Relaxed crystal structures

Ca3In2Ge3O12 (Ia-3d), relaxed in r2SCAN:
{"group": "Ia-3d", "cell": {"a": 12.602}, "sites": [["Ca", "24c", 0.125, 0, 0.25], ["In", "16a", 0, 0, 0], ["Ge", "24d", 0.375, 0, 0.25], ["O", "96h", 0.0349, 0.0552, 0.6578]]}

Y3InO6 (R-3), relaxed in r2SCAN:
{"group": "R-3", "cell": {"a": 9.52, "c": 11.063}, "sites": [["Y", "18f", 0.0407, 0.2665, 0.2065], ["In", "3a", 0, 0, 0], ["In", "3b", 0, 0, 0.5], ["O", "18f", 0.0267, 0.2136, 0.4028], ["O", "18f", 0.028, 0.1872, 0.8752]]}

Y3InO6 (Ia-3), relaxed in r2SCAN:
{"group": "Ia-3", "cell": {"a": 10.507}, "sites": [["In", "8b", 0.25, 0.25, 0.25], ["Y", "24d", 0.9657, 0, 0.25], ["O", "48e", 0.3886, 0.1549, 0.379]]}

Y3InO6 (R-3), relaxed in r2SCANh:
{"group": "R-3", "cell": {"a": 9.501, "c": 11.044}, "sites": [["Y", "18f", 0.0408, 0.2666, 0.2064], ["In", "3a", 0, 0, 0], ["In", "3b", 0, 0, 0.5], ["O", "18f", 0.0269, 0.2134, 0.4028], ["O", "18f", 0.028, 0.1871, 0.8755]]}

Ag2InGaO4 (P-3m1), relaxed in r2SCAN:
{"group": "P-3m1", "cell": {"a": 3.129, "c": 12.581}, "sites": [["Ag", "2d", "1/3", "2/3", 0.2575], ["In", "1a", 0, 0, 0], ["Ga", "1b", 0, 0, 0.5], ["O", "2d", "1/3", "2/3", 0.0915], ["O", "2d", "1/3", "2/3", 0.4242]]}

Ag2InGaO4 (C2/m), relaxed in r2SCAN:
{"group": "C2/m", "cell": {"a": 12.628, "b": 3.126, "c": 5.451, "beta": 97.69}, "sites": [["In", "2a", 0, 0, 0], ["Ga", "2d", 0, 0.5, 0.5], ["Ag", "4i", 0.2485, 0, 0.7375], ["O", "4i", 0.0817, 0, 0.6744], ["O", "4i", 0.584, 0, 0.2164]]}

Sc2In4O9 (P-3c1), relaxed in r2SCAN:
{"group": "P-3c1", "cell": {"a": 5.441, "c": 14.524}, "sites": [["Sc", "4c", 0, 0, 0.1448], ["In", "4d", "1/3", "2/3", 0.0233], ["In", "4d", "1/3", "2/3", 0.3096], ["O", "6f", 0.2903, 0, 0.25], ["O", "12g", 0.0359, 0.3604, 0.9161]]}

In6WO12 (R-3), relaxed in r2SCAN:
{"group": "R-3", "cell": {"a": 9.517, "c": 8.951}, "sites": [["In", "18f", 0.0331, 0.2492, 0.6442], ["W", "3a", 0, 0, 0], ["O", "18f", 0.0167, 0.1766, 0.8813], ["O", "18f", 0.0193, 0.2186, 0.3945]]}

Y3InO6 (P1), relaxed in r2SCAN:
{"group": "P1", "cell": {"a": 6.61, "b": 6.634, "c": 6.628, "alpha": 92.45, "beta": 92.55, "gamma": 92.53}, "sites": [["In", "1a", 0, 0, 0], ["In", "1a", 0.2443, 0.4273, 0.9431], ["Y", "1a", 0.4954, 0.4927, 0.5021], ["Y", "1a", 0.7569, 0.5649, 0.061], ["Y", "1a", 0.9379, 0.2376, 0.434], ["Y", "1a", 0.0584, 0.7483, 0.5731], ["Y", "1a", 0.4261, 0.9328, 0.2434], ["Y", "1a", 0.5649, 0.0563, 0.7553], ["O", "1a", 0.4229, 0.5831, 0.182], ["O", "1a", 0.5715, 0.402, 0.8175], ["O", "1a", 0.1787, 0.4196, 0.6087], ["O", "1a", 0.8139, 0.5624, 0.4071], ["O", "1a", 0.5915, 0.1759, 0.4306], ["O", "1a", 0.4027, 0.8109, 0.5678], ["O", "1a", 0.8989, 0.0234, 0.6887], ["O", "1a", 0.093, 0.9612, 0.3132], ["O", "1a", 0.6864, 0.8977, 0.0336], ["O", "1a", 0.3108, 0.1038, 0.9688], ["O", "1a", 0.0427, 0.6856, 0.9094], ["O", "1a", 0.9725, 0.3109, 0.0967]]}

Y7InO12 (P1), no spin, relaxed in r2SCAN:
{"group": "P1", "cell": {"a": 6.642, "b": 6.663, "c": 6.681, "alpha": 91.4, "beta": 91.48, "gamma": 91.56}, "sites": [["Y", "1a", 0, 0, 0], ["In", "1a", 0.2473, 0.4319, 0.9478], ["Y", "1a", 0.4941, 0.4922, 0.5038], ["Y", "1a", 0.7507, 0.5583, 0.0589], ["Y", "1a", 0.9412, 0.2409, 0.4397], ["Y", "1a", 0.0533, 0.7438, 0.5676], ["Y", "1a", 0.4324, 0.9374, 0.2499], ["Y", "1a", 0.5587, 0.0508, 0.753], ["O", "1a", 0.4198, 0.5829, 0.1852], ["O", "1a", 0.5714, 0.4006, 0.8174], ["O", "1a", 0.1789, 0.4161, 0.6095], ["O", "1a", 0.8108, 0.5647, 0.4075], ["O", "1a", 0.5924, 0.1771, 0.4312], ["O", "1a", 0.4004, 0.8095, 0.5713], ["O", "1a", 0.8933, 0.0191, 0.6836], ["O", "1a", 0.0976, 0.9631, 0.319], ["O", "1a", 0.6806, 0.8914, 0.0315], ["O", "1a", 0.319, 0.1085, 0.9758], ["O", "1a", 0.0419, 0.6792, 0.9059], ["O", "1a", 0.9725, 0.3164, 0.1056]]}
